Relaxed structures: amorphous SiO2/HfO2 with an oxide layer of 75% Mo and 25% Ga

Each slab has the added oxide between SiO2 below and HfO2 above. Learned potentials melted, quenched and relaxed it. DFT then relaxed only its middle, for up to 12 steps.

A slab (Ga2Hf24Mo6O117Si24), relaxed in r2SCAN:
173
Lattice="10.5 0 0 0 10.5 0 0 0 30" pbc="T T F"
O 7.008 1.477 5.164
O 7.602 4.289 5.197
O 7.91 9.407 5.25
O 3.692 1.853 5.364
O 8.846 6.849 5.423
O 3.615 4.779 5.465
O 2.352 7.379 5.54
O 5.194 10.15 5.568
O 0.074 8.82 5.773
Si 6.789 10.482 5.809
Si 7.038 2.917 5.934
O 2.514 9.981 5.866
Si 9.007 8.393 5.975
Si 3.836 0.393 6.118
Si 3.943 3.288 6.119
Si 7.943 5.652 6.069
Si 2.973 6.073 6.287
Si 1.629 8.667 6.261
O 6.534 6.389 6.382
O 5.534 3.272 6.475
O 1.665 5.462 7.038
O 8.116 2.613 7.1
O 2.869 3.189 7.348
O 4.109 6.675 7.293
O 8.678 5.124 7.434
O 6.96 10.434 7.429
O 8.649 8.45 7.574
O 3.984 0.674 7.724
O 0.127 3.354 7.652
Si 5.672 6.67 7.713
Si 1.584 4.051 7.817
Si 9.042 3.619 7.948
O 1.655 8.47 7.887
Si 7.398 9.168 8.35
O 6.181 8.06 8.409
O 5.913 5.393 8.681
Si 3.535 0.606 9.279
O 9 3.802 9.54
O 1.774 4.085 9.471
Si 1.812 8.704 9.46
O 2.228 1.52 9.611
O 3.169 9.574 9.677
O 7.83 9.605 9.796
O 1.86 7.207 10.089
O 4.754 1.143 10.174
O 6.295 3.258 10.199
Si 6.116 4.886 10.209
O 0.577 9.434 10.188
Si 1.92 2.833 10.52
O 9.181 1.242 10.701
O 7.496 5.615 10.714
Si 8.908 4.851 10.787
O 10.184 5.852 10.942
Si 8.177 0 11.074
Si 5.836 1.944 11.057
O 4.901 5.294 11.198
Si 1.157 6.429 11.303
O 6.865 0.798 11.519
O 0.614 2.684 11.463
O 3.085 2.942 11.62
Si 9.579 2.364 11.797
O 2.234 5.429 11.913
Ga 0.133 9.289 11.907
O 8.838 3.78 11.996
O 4.011 7.695 12.178
O 8.873 9.551 12.178
O 5.396 2.517 12.5
O 0.92 7.629 12.542
Mo 3.944 6.092 12.644
Si 3.868 2.614 12.986
O 0.903 0.029 13.088
O 9.18 1.684 13.259
O 3.469 1.15 13.58
O 5.229 5.912 13.891
O 3.72 3.758 14.091
Si 1.636 7.578 14.136
O 2.663 6.367 14.175
Mo 10.388 0.829 14.341
O 8.309 5.73 14.347
O 2.533 8.925 14.338
O 5.381 9.648 14.706
Mo 3.793 10.226 14.738
O 0.413 7.609 15.14
O 0.638 2.127 15.177
Ga 4.935 4.596 15.173
O 9.858 10.181 15.521
O 6.429 3.778 15.819
Mo 8.008 5.276 15.928
O 8.879 3.54 16.085
O 3.521 0.258 16.314
O 7.425 0.779 16.43
O 6.547 6.259 16.43
O 8.229 8.43 16.494
O 1.438 4.469 16.639
O 4.088 5.328 16.68
Hf 10.344 8.243 16.935
O 9.289 6.136 16.977
Hf 10.437 3.033 17.288
Hf 7.205 2.655 17.429
O 1.624 6.98 17.445
Mo 7.561 9.796 17.399
O 1.431 1.816 17.547
O 1.169 9.612 17.516
Mo 2.498 5.488 17.568
O 7.542 4.548 18.198
Si 1.676 0.426 18.285
O 5.715 1.808 18.289
Hf 5.738 5.967 18.338
O 6.062 9.527 18.316
O 9.003 2.073 18.364
O 8.899 10.007 18.523
O 4.006 6.958 18.777
O 10.323 4.323 18.886
O 10.019 7.573 18.909
O 3.171 0.433 19.03
O 5.102 4.286 19.108
Hf 8.836 5.882 19.096
O 2.417 4.576 19.165
O 7.155 6.845 19.363
O 0.779 0.615 19.683
Hf 5.44 0.568 19.776
O 7.262 0.707 20.327
Hf 9.21 0.796 20.324
Hf 3.901 3.994 20.57
Hf 3.491 7.604 20.629
Hf 0.672 4.14 20.669
Hf 0.32 7.816 20.72
O 1.935 9.025 20.736
O 1.815 6.415 20.766
Hf 2.468 0.601 20.907
O 2.114 2.733 20.852
O 4.59 2.099 21.02
O 9.819 5.866 21.012
O 4.427 9.579 21.032
O 9.939 2.563 21.124
O 4.486 5.886 21.209
O 9.798 9.508 21.19
O 3.264 0.693 22.807
O 8.514 0.676 22.807
O 3.265 4.187 22.8
O 8.514 4.177 22.801
O 3.264 7.696 22.804
O 8.514 7.68 22.805
O 0.543 0.687 23.003
O 5.793 0.684 23
O 0.543 4.184 23.002
O 5.793 4.184 22.996
O 0.541 7.689 23.004
O 5.793 7.687 22.998
Hf 4.678 2.435 23.286
Hf 9.929 2.434 23.288
Hf 4.681 5.936 23.282
Hf 9.931 5.933 23.287
Hf 4.677 9.437 23.289
Hf 9.927 9.436 23.291
Hf 2.014 0.689 24.394
Hf 7.263 0.679 24.391
Hf 2.019 4.187 24.389
Hf 7.266 4.179 24.386
Hf 2.016 7.69 24.391
Hf 7.264 7.68 24.389
O 0.868 2.439 24.819
O 3.312 2.442 24.762
O 6.117 2.433 24.814
O 8.558 2.428 24.759
O 0.874 5.939 24.814
O 3.314 5.939 24.755
O 6.121 5.933 24.81
O 8.563 5.924 24.76
O 0.867 9.441 24.82
O 3.309 9.441 24.764
O 6.116 9.432 24.817
O 8.558 9.425 24.765

A slab (Ga2Hf24Mo6O117Si24), relaxed in r2SCAN:
173
Lattice="10.5 0 0 0 10.5 0 0 0 30" pbc="T T F"
O 0.666 5.363 5.089
O 9.705 2.914 5.171
O 4.953 0.424 5.53
O 2.442 7.147 5.459
O 10.183 0.298 5.598
O 7.594 1.298 5.609
O 0.193 8.203 5.696
O 2.316 9.972 5.696
Si 9.18 1.547 5.948
Si 10.303 4.247 5.905
O 4.221 5.457 5.937
Si 0.956 6.766 5.912
O 5.508 2.968 6.065
Si 6.073 1.426 6.212
O 6.653 5.391 6.203
O 4.506 8.368 6.158
Si 0.749 9.684 6.161
Si 3.874 9.891 6.233
O 9.153 5.271 6.364
Si 3.725 6.947 6.395
Si 5.353 4.503 6.582
O 0.578 3.699 7.226
Si 7.882 5.614 7.208
O 9.308 1.839 7.546
O 0.909 6.389 7.512
O 6.154 0.969 7.778
O 0.769 9.697 7.795
O 3.804 10.355 7.797
O 7.91 7.113 7.859
O 3.369 6.848 7.991
O 5.13 4.514 8.203
Si 10.492 2.656 8.322
O 7.689 4.542 8.429
Si 4.909 0.551 8.746
O 1.204 1.643 8.699
Si 2.011 6.292 8.697
Si 0.938 0.068 9.159
Si 6.316 4.694 9.303
O 9.855 3.507 9.503
O 2.136 4.907 9.482
Si 7.74 7.164 9.473
O 4.46 1.816 9.653
O 1.513 7.441 9.717
O 5.417 9.934 9.839
O 6.5 6.249 9.893
O 2.251 10.009 9.95
O 10.21 10.289 10.158
O 8.763 7.851 10.378
O 6.17 3.659 10.489
Si 2.233 8.545 10.639
Si 4.883 2.75 10.926
O 3.759 8.134 10.906
Si 9.938 3.599 11.106
Si 2.255 4.519 11.082
O 3.661 3.74 11.228
Si 4.904 9.24 11.227
Ga 9.908 8.94 11.415
O 1.016 3.534 11.457
O 9.22 4.959 11.589
O 9.096 2.337 11.662
O 6.176 8.461 11.828
O 2.211 5.808 11.999
O 1.241 8.562 11.957
O 5.383 1.941 12.247
O 4.157 10.247 12.263
O 8.932 9.868 12.641
O 7.467 6.403 12.856
Mo 9.448 1.094 13.008
Si 8.948 5.778 12.996
O 10.012 7.007 13.013
Ga 1.333 6.958 13.078
O 0.622 1.1 13.184
Si 4.368 1.058 13.202
Si 6.382 7.559 13.188
O 3.151 2.123 13.409
O 4.985 6.952 13.673
O 9.096 4.771 14.243
O 6.986 8.601 14.291
O 8.76 1.79 14.426
O 1.161 4.056 14.445
O 2.324 7.018 14.585
O 4.713 0.516 14.696
Mo 2.762 3.448 14.685
O 3.922 4.789 14.676
O 2.122 0.062 15.156
Mo 3.962 6.792 15.383
O 4.052 8.659 15.68
Si 3.639 10.212 15.669
Mo 9.591 3.731 15.784
O 0.177 2.151 16.121
Mo 7.151 8.175 16.109
O 2.796 2.663 16.211
O 5.885 6.874 16.15
O 8.665 7.464 16.306
O 8.092 3.468 16.468
Mo 1.298 0.835 16.751
O 10.338 4.773 16.933
O 3.538 6.067 16.869
O 0.17 10.067 17.025
O 6.975 9.609 17.095
O 3.336 0.186 17.191
O 1.455 1.284 18.469
O 5.368 0.923 18.983
O 8.768 0.932 18.955
O 5.273 3.737 19.026
O 1.791 3.814 19.013
O 5.329 6.192 19.021
O 8.713 6.189 18.983
O 1.766 6.296 18.962
O 5.268 8.921 19.027
O 8.774 3.733 19.094
O 8.799 8.939 19.065
O 1.803 9.218 19.117
Hf 0.012 5.076 19.297
Hf 3.53 5.1 19.318
Hf 3.708 10.185 19.267
Hf 10.409 10.186 19.322
Hf 7.06 10.264 19.303
Hf 7.024 5.011 19.429
O 3.396 1.264 20.503
Hf 8.792 2.333 20.503
Hf 5.278 2.357 20.467
Hf 1.76 2.501 20.53
Hf 5.294 7.586 20.547
Hf 8.763 7.569 20.536
Hf 1.781 7.668 20.494
O 0.124 1.232 20.661
O 0.029 6.495 20.749
O 7.049 1.237 20.764
O 3.514 6.491 20.767
O 7.032 6.441 20.868
O 7.004 3.735 20.995
O 0.052 3.794 20.965
O 3.517 3.79 20.965
O 0.007 9 20.981
O 3.58 9.006 20.98
O 7.018 9.004 20.954
O 1.784 7.864 22.642
O 8.777 7.864 22.645
O 1.775 2.613 22.66
O 5.278 2.61 22.655
O 8.777 2.615 22.654
O 5.278 7.862 22.652
O 1.783 5.138 22.844
O 5.281 5.138 22.845
O 8.781 5.142 22.843
O 1.781 10.393 22.838
O 8.779 10.392 22.846
O 5.282 10.389 22.851
Hf 0.03 4.026 23.139
Hf 3.531 4.023 23.138
Hf 7.031 4.024 23.134
Hf 0.03 9.279 23.124
Hf 3.53 9.275 23.13
Hf 7.031 9.276 23.136
Hf 1.78 1.358 24.24
Hf 5.281 1.361 24.24
Hf 8.781 1.363 24.238
Hf 1.783 6.615 24.228
Hf 5.282 6.609 24.235
Hf 8.782 6.614 24.23
O 0.024 2.659 24.616
O 3.53 2.655 24.614
O 7.028 2.655 24.609
O 0.032 7.91 24.595
O 3.525 7.907 24.605
O 7.034 7.904 24.608
O 0.033 0.215 24.656
O 3.527 0.212 24.659
O 7.033 0.213 24.666
O 0.032 5.469 24.658
O 3.533 5.465 24.66
O 7.032 5.463 24.659

A slab (Ga2Hf24Mo6O117Si24), relaxed in r2SCAN:
173
Lattice="10.5 0 0 0 10.5 0 0 0 31" pbc="T T F"
O 9.567 7.525 5.486
O 6.724 8.22 5.465
O 1.742 6.793 5.942
O 4.538 7.1 5.986
Si 8.147 7.855 6.254
Si 5.357 8.448 6.403
Si 0.199 6.823 6.464
O 7.968 3.675 6.635
O 10.166 5.298 6.714
Si 3.17 6.574 6.714
O 4.016 9.436 6.745
O 6.979 1.038 6.927
O 5.403 3.307 6.915
O 3.407 5.007 6.966
O 8.493 9.266 7.036
O 7.877 6.436 7.099
Si 6.842 2.643 7.262
Si 8.683 5.002 7.32
Si 7.304 10.127 7.748
O 6.141 8.973 7.76
Si 4.506 4.257 7.881
O 0.11 7.643 7.866
O 3.148 7.397 8.119
Si 3.329 9.028 8.193
O 1.824 9.548 8.443
O 5.345 5.358 8.795
O 6.963 2.756 8.872
O 3.683 3.305 8.892
O 8.854 4.557 8.893
Si 0.592 8.653 9.03
O 7.638 0.006 9.274
O 9.391 1.949 9.52
O 4.172 9.455 9.509
O 10.077 9.801 9.513
Si 8.33 3.199 9.625
Si 9.064 0.419 10.012
O 0.796 7.622 10.248
Si 5.405 5.798 10.37
Si 3.412 3.623 10.458
O 4.822 7.264 10.617
O 1.994 4.409 10.718
O 6.894 5.975 10.971
Si 4.146 8.68 10.951
O 4.568 4.598 11.08
O 3.367 2.186 11.187
O 7.927 3.399 11.165
O 9.294 0.359 11.646
O 9.097 7.209 11.636
Si 0.181 7.453 11.716
O 2.808 8.27 11.78
O 4.853 9.75 11.942
O 10.253 3.891 12.051
Si 1.239 4.487 12.159
Si 7.733 6.554 12.227
O 1.38 0.862 12.323
O 1.031 6.175 12.448
Si 8.709 3.821 12.512
O 0.369 8.861 12.536
Si 2.622 1.893 12.596
Si 0.053 10.476 12.639
O 2.093 3.392 13.073
O 8.24 5.266 13.063
O 6.899 7.604 13.144
O 3.756 1.146 13.52
Si 4.509 10.193 13.468
Mo 2.585 7.641 13.639
O 8.323 2.728 13.653
O 3.592 6.315 13.885
O 10.221 0.303 14.19
O 3.508 9.15 14.22
O 5.931 9.966 14.214
Si 6.824 8.613 14.433
O 6.276 4.255 14.594
O 8.318 9.17 14.648
O 0.197 4.193 14.828
O 1.346 7.588 14.808
Mo 7.33 3.107 15.215
Si 9.137 10.39 15.304
O 6.326 7.824 15.748
O 8.335 1.182 15.883
O 5.831 2.052 15.89
O 8.462 4.019 16.136
Mo 0.016 4.833 16.383
O 9.652 6.433 16.399
O 1.68 5.497 16.706
O 9.651 9.846 16.767
O 4.225 6.705 17.162
O 6.566 5.386 17.297
Mo 5.962 6.942 17.395
Ga 9.593 8.016 17.353
O 4.375 0.426 17.517
Mo 5.215 1.878 17.617
O 0.005 3.607 17.749
O 4.014 3.176 17.845
Hf 8.531 0.914 17.998
O 7.145 2.533 17.997
O 7.9 7.914 18.038
Hf 2.248 6.677 18.182
O 0.658 8.073 18.323
O 7.01 10.459 18.58
O 3.332 8.448 18.693
O 5.853 7.308 19.242
O 0.99 5.578 19.465
O 5.361 2.038 19.628
O 9.096 2.204 19.553
O 3.358 5.696 19.587
O 9.334 10.189 19.573
Hf 0.121 3.739 19.838
O 5.67 4.611 19.832
O 8.79 4.801 19.834
Hf 7.4 8.775 19.85
O 1.975 2.87 19.905
Hf 7.284 3.428 19.891
O 2.075 10.304 19.948
Hf 3.879 3.577 19.963
Ga 0.279 8.983 20.079
O 5.224 9.648 20.19
Mo 3.476 9.002 20.337
O 9.301 7.842 20.476
O 1.694 7.956 20.801
Hf 2.065 6.052 21.249
Hf 5.487 6.144 21.156
Hf 5.523 0.868 21.336
Hf 9.08 0.945 21.306
Hf 1.962 1.268 21.386
O 7.244 2.11 21.395
Hf 8.8 6.142 21.364
O 7.076 7.352 21.389
O 3.942 7.538 21.411
O 3.828 2.187 21.515
O 0.147 2.28 21.504
O 0.225 5.077 21.75
O 7.345 10.119 21.652
O 3.732 4.845 21.792
O 7.18 4.866 21.808
O 0.215 10.169 21.769
O 3.616 10.267 21.879
O 1.972 0.819 23.445
O 5.484 0.821 23.442
O 8.977 0.826 23.442
O 1.98 6.069 23.437
O 5.475 6.071 23.439
O 8.976 6.074 23.436
O 1.978 3.539 23.633
O 5.476 3.542 23.629
O 8.977 3.547 23.637
O 1.975 8.792 23.634
O 5.476 8.793 23.638
O 8.976 8.797 23.633
Hf 0.228 4.658 23.92
Hf 3.727 4.658 23.92
Hf 7.226 4.66 23.919
Hf 0.226 9.912 23.926
Hf 3.726 9.906 23.925
Hf 7.226 9.912 23.927
Hf 1.976 2.073 25.028
Hf 5.477 2.074 25.024
Hf 8.976 2.074 25.028
Hf 1.975 7.319 25.023
Hf 5.475 7.321 25.026
Hf 8.975 7.324 25.021
O 0.224 0.778 25.403
O 3.728 0.777 25.394
O 7.23 0.779 25.402
O 3.727 3.219 25.45
O 7.224 3.222 25.449
O 0.228 6.028 25.391
O 3.726 6.025 25.395
O 7.225 6.028 25.394
O 0.224 8.469 25.45
O 0.227 3.221 25.451
O 3.723 8.468 25.453
O 7.226 8.47 25.452

A slab (Ga2Hf24Mo6O117Si24), relaxed in r2SCAN:
173
Lattice="10.5 0 0 0 10.5 0 0 0 30" pbc="T T F"
O 8.241 4.316 5.065
O 5.349 4.508 5.197
O 0.232 5.026 5.184
O 10.277 2.437 5.586
O 2.716 5.594 5.598
O 0.695 7.567 5.654
Si 9.689 3.949 5.77
O 0.072 10.287 5.833
Si 6.854 4.629 5.879
O 8.18 1.117 6.027
Si 1.188 6.043 6.002
O 2.595 9.152 6.013
Si 3.985 4.705 6.123
O 5.634 1.477 6.246
Si 0.996 9.025 6.321
Si 9.772 1.103 6.385
O 3.477 3.138 6.361
O 6.851 6.189 6.389
O 5.046 8.304 6.826
Si 7.044 1.832 6.941
O 6.988 3.467 7.031
Si 4.295 1.884 7.059
Si 3.743 9.258 7.163
Si 5.669 6.847 7.329
O 3.729 0.395 7.376
O 9.613 4.097 7.397
O 4.532 5.652 7.373
O 0.929 5.877 7.613
O 0.747 9.041 7.932
O 9.845 1.242 8.036
O 7.288 1.22 8.437
O 4.702 2.615 8.443
Si 10.188 5.199 8.436
O 3.22 8.6 8.556
O 8.946 6.193 8.72
O 6.398 7.083 8.754
Si 8.704 1.285 9.202
Si 1.705 8.633 9.212
Si 7.685 6.625 9.653
O 0.427 4.79 9.829
Si 4.718 2.634 10.014
O 1.365 7.25 9.995
O 8.653 0.006 10.187
O 8.696 2.632 10.154
O 4.104 4.088 10.355
O 1.521 9.78 10.354
O 7 5.42 10.499
O 3.75 1.508 10.651
O 6.16 2.424 10.671
O 8.372 7.6 10.798
Si 1.006 5.92 10.874
Si 7.587 2.652 11.382
O 2.339 5.438 11.695
Si 8.536 -0.001 11.818
Si 3.696 4.555 11.835
O 10.264 6.174 11.893
Si 1.174 10.053 11.907
Si 6.669 5.265 12.085
O 10.111 10.363 12.213
O 8.029 1.449 12.348
Si 3.515 1.515 12.259
Si 8.928 7.048 12.266
O 7.368 3.851 12.425
O 5.052 5.335 12.379
O 7.382 9.545 12.44
O 2.077 0.779 12.47
O 3.392 3.143 12.692
O 1.463 8.739 12.838
O 7.597 6.33 12.886
O 4.753 0.89 13.034
O 9.494 7.989 13.47
Ga 6.041 10.208 13.491
Si 0.44 8.431 14.072
O 4.824 8.931 14.249
O 1.804 4.513 14.531
O 10.219 2.084 14.812
O 4.697 4.175 14.823
O 0.282 9.82 14.942
O 6.763 0.167 15.12
O 2.456 1.677 15.11
O 1.097 7.323 15.059
Mo 2.993 3.523 15.2
Mo 0.771 1.014 15.542
O 6.104 6.984 15.507
Mo 4.3 8.443 15.87
Ga 5.061 5.498 15.972
O 3.534 6.733 16.116
O 2.845 9.294 16.182
O 8.685 6.187 16.483
O 7.917 8.832 16.686
Mo 7.107 0.25 16.884
O 2.972 3.919 16.851
Mo 1.44 7.071 16.926
Mo 7.379 7.134 16.915
O 8.479 1.206 16.979
O 0.627 1.286 17.246
O 0.75 5.52 17.333
O 0.229 8.271 17.33
O 5.375 8.836 17.253
O 5.759 1.326 17.365
O 6.056 5.395 17.46
O 2.251 7.352 18.546
O 7.299 7.232 18.791
O 7.008 10.248 18.931
O 1.587 3.215 19.17
O 6.863 3.228 19.203
O 9.588 3.24 19.166
O 4.37 3.272 19.216
O 1.678 10.303 19.184
O 9.682 10.269 19.234
O 4.706 6.813 19.338
O 4.47 10.297 19.341
Hf 0.318 4.839 19.369
Hf 5.646 4.882 19.404
O 9.97 6.765 19.38
Hf 0.466 1.5 19.46
Hf 5.642 1.569 19.47
Hf 5.671 8.628 19.508
Hf 0.45 8.662 19.459
O 1.906 5.245 20.567
Hf 2.985 3.303 20.679
Hf 8.256 3.263 20.678
O 7.18 5.206 20.692
Hf 3.175 6.833 20.691
Hf 8.412 6.842 20.686
Hf 3.009 10.304 20.722
Hf 8.297 10.292 20.689
O 7.109 1.45 20.911
O 1.899 8.44 20.89
O 7.139 8.544 20.916
O 1.862 1.539 20.978
O 9.645 1.548 21.126
O 9.66 4.957 21.137
O 4.371 1.593 21.152
O 4.383 5.01 21.153
O 4.421 8.566 21.179
O 9.677 8.587 21.153
O 3.255 3.301 22.818
O 8.504 3.294 22.819
O 3.254 6.796 22.818
O 8.503 6.798 22.818
O 3.253 10.295 22.817
O 8.503 10.297 22.819
O 0.534 3.296 23.014
O 5.783 3.296 23.016
O 0.532 6.792 23.015
O 5.782 6.798 23.014
O 0.53 10.294 23.015
O 5.783 10.297 23.015
Hf 4.671 1.546 23.299
Hf 9.919 1.546 23.301
Hf 4.669 5.047 23.301
Hf 9.919 5.043 23.302
Hf 4.669 8.547 23.3
Hf 9.918 8.543 23.3
Hf 2.007 3.295 24.405
Hf 7.256 3.295 24.405
Hf 2.006 6.793 24.405
Hf 7.255 6.796 24.404
Hf 2.005 10.294 24.402
Hf 7.257 10.296 24.406
O 0.862 1.546 24.828
O 3.303 1.547 24.77
O 6.111 1.545 24.83
O 8.553 1.549 24.776
O 0.86 5.044 24.831
O 3.303 5.049 24.777
O 6.109 5.047 24.828
O 8.55 5.047 24.773
O 0.862 8.544 24.825
O 3.304 8.546 24.775
O 6.112 8.548 24.828
O 8.554 8.546 24.777

A slab (Ga2Hf24Mo6O117Si24), relaxed in r2SCAN:
173
Lattice="10.5 0 0 0 10.5 0 0 0 30" pbc="T T F"
O 6.974 1.133 5.043
O 4.211 0.313 5.224
O 9.504 0.503 5.233
O 8.792 3.213 5.233
O 1.548 0.157 5.267
Si 8.408 1.641 5.632
O 10.424 8.464 5.761
Si 5.689 0.572 5.894
Si 2.854 0.858 5.939
O 9.564 5.928 5.881
Si 0.152 10.073 5.927
O 3.076 2.492 6.014
Si 8.686 4.574 6.178
O 7.142 5.053 6.16
O 6.045 9.573 6.388
Si 9.586 7.378 6.658
O 4.683 4.481 6.777
O 8.088 7.968 6.758
O 5.433 1.809 6.93
Si 4.251 2.934 7.076
Si 5.97 5.375 7.224
O 8.391 1.663 7.267
O 5.741 6.997 7.303
Si 6.633 8.383 7.301
O 2.651 0.529 7.55
O 0.504 2.255 7.605
O 0.215 10.229 7.562
O 9.149 4.119 7.672
Si 9.465 2.589 8.069
Si 1.196 0.878 8.184
O 10.138 7.206 8.192
O 3.826 2.789 8.616
O 6.43 4.784 8.659
O 6.766 9.087 8.743
O 9.389 2.211 9.636
Si 9.82 6.927 9.745
O 1.07 0.82 9.775
O 8.434 6.103 9.808
O 6.769 1.075 10.037
Si 7.14 5.194 10.049
Si 6.515 9.938 10.085
Si 3.762 2.611 10.219
O 0.501 6.117 10.512
O 9.694 8.358 10.489
O 5.005 9.607 10.536
O 3.422 1.089 10.642
Si 10.366 1.43 10.682
O 7.564 3.757 10.707
O 5.177 2.948 10.908
O 2.647 3.502 10.947
O 6.069 6.062 10.878
Si 6.693 2.425 10.962
O 7.426 9.384 11.272
O 9.604 0.274 11.473
Si 3.969 10.366 11.492
Si 9 9.294 11.602
O 0.405 2.429 11.79
Si 0.63 6.089 12.149
O 2.859 9.374 12.054
Si 1.706 3.257 12.267
Si 5.767 6.359 12.444
O 7.056 1.954 12.531
O 4.441 7.311 12.546
O 1.694 7.214 12.616
O 1.202 4.705 12.694
O 9.622 6.265 12.69
O 4.744 0.438 12.849
Si 3.039 8.008 12.934
O 5.476 4.944 13.127
O 7.079 7.059 13.09
O 9.114 8.738 13.105
O 2.403 2.503 13.501
Si 8.638 7.231 13.562
Mo 5.93 1.381 13.863
O 3.136 8.445 14.514
O 5.353 2.738 14.82
O 6.733 0.334 14.906
Ga 5.538 4.633 14.882
O 1.357 6.007 15.114
O 8.798 6.929 15.101
Ga 2.047 2.037 15.216
O 3.383 0.719 15.482
O 4.089 5.451 15.617
O 0.587 1.03 15.716
O 7.105 5.015 15.658
Mo 3.228 9.517 16.035
Mo 2.398 5.31 16.233
O 2.071 3.513 16.311
O 6.947 8.231 16.255
Mo 7.537 6.564 16.599
O 8.856 10.089 16.867
O 4.64 9.175 16.971
O 1.785 9.355 16.953
Mo 10.324 0.499 17.301
Hf 6.86 9.787 17.605
O 2.253 6.312 17.676
O 6.162 6.279 17.732
O 8.895 6.531 17.747
O 5.854 0.941 17.766
O 9.561 1.977 17.785
O 1.902 1.254 18.125
O 10.43 10.369 19.052
O 6.843 8.469 19.179
O 7.617 0.272 19.404
O 3.881 2.763 19.44
O 0.559 5.285 19.465
O 4.01 5.46 19.5
O 7.501 2.82 19.641
O 0.551 7.851 19.572
O 3.922 7.991 19.578
O 3.973 0.362 19.653
Hf 5.813 1.488 19.707
Mo 2.462 1.567 19.743
Hf 5.653 6.686 19.741
O 7.534 5.829 19.84
Hf 9.46 6.503 19.769
Hf 2.281 6.634 19.795
Hf 9.178 1.553 19.94
O 0.611 2.385 19.89
O 2.001 0.09 20.899
Hf 0.392 9.279 20.972
Hf 3.983 9.33 21.034
Hf 7.437 9.36 20.999
Hf 0.567 4.05 21.092
Hf 4.032 4.148 21.074
Hf 7.48 4.235 21.113
O 5.802 0.042 21.196
O 9.247 0.019 21.31
O 9.367 5.198 21.337
O 2.256 5.272 21.339
O 5.695 5.298 21.347
O 9.126 7.962 21.311
O 2.387 2.704 21.482
O 5.665 2.765 21.46
O 5.742 8.009 21.479
O 2.224 8.062 21.499
O 9.21 2.758 21.556
O 0.481 3.884 23.17
O 3.974 3.884 23.167
O 7.485 3.882 23.17
O 0.48 9.132 23.163
O 3.977 9.131 23.162
O 7.485 9.131 23.164
O 0.478 1.355 23.365
O 3.976 1.355 23.362
O 7.482 1.354 23.359
O 0.477 6.603 23.363
O 3.98 6.604 23.363
O 7.478 6.602 23.359
Hf 5.729 2.468 23.646
Hf 2.227 7.718 23.645
Hf 5.729 7.718 23.647
Hf 9.229 7.72 23.645
Hf 2.227 2.471 23.654
Hf 9.23 2.472 23.652
Hf 3.977 10.379 24.749
Hf 7.48 10.383 24.749
Hf 0.477 5.133 24.756
Hf 3.977 5.132 24.754
Hf 7.478 5.134 24.753
Hf 0.478 10.38 24.75
O 2.23 3.836 25.13
O 5.725 3.837 25.118
O 9.233 3.838 25.128
O 2.231 9.083 25.119
O 5.729 9.086 25.118
O 9.231 9.086 25.12
O 2.227 1.026 25.18
O 5.729 1.027 25.172
O 9.228 1.029 25.179
O 2.227 6.279 25.177
O 5.73 6.28 25.18
O 9.224 6.281 25.177
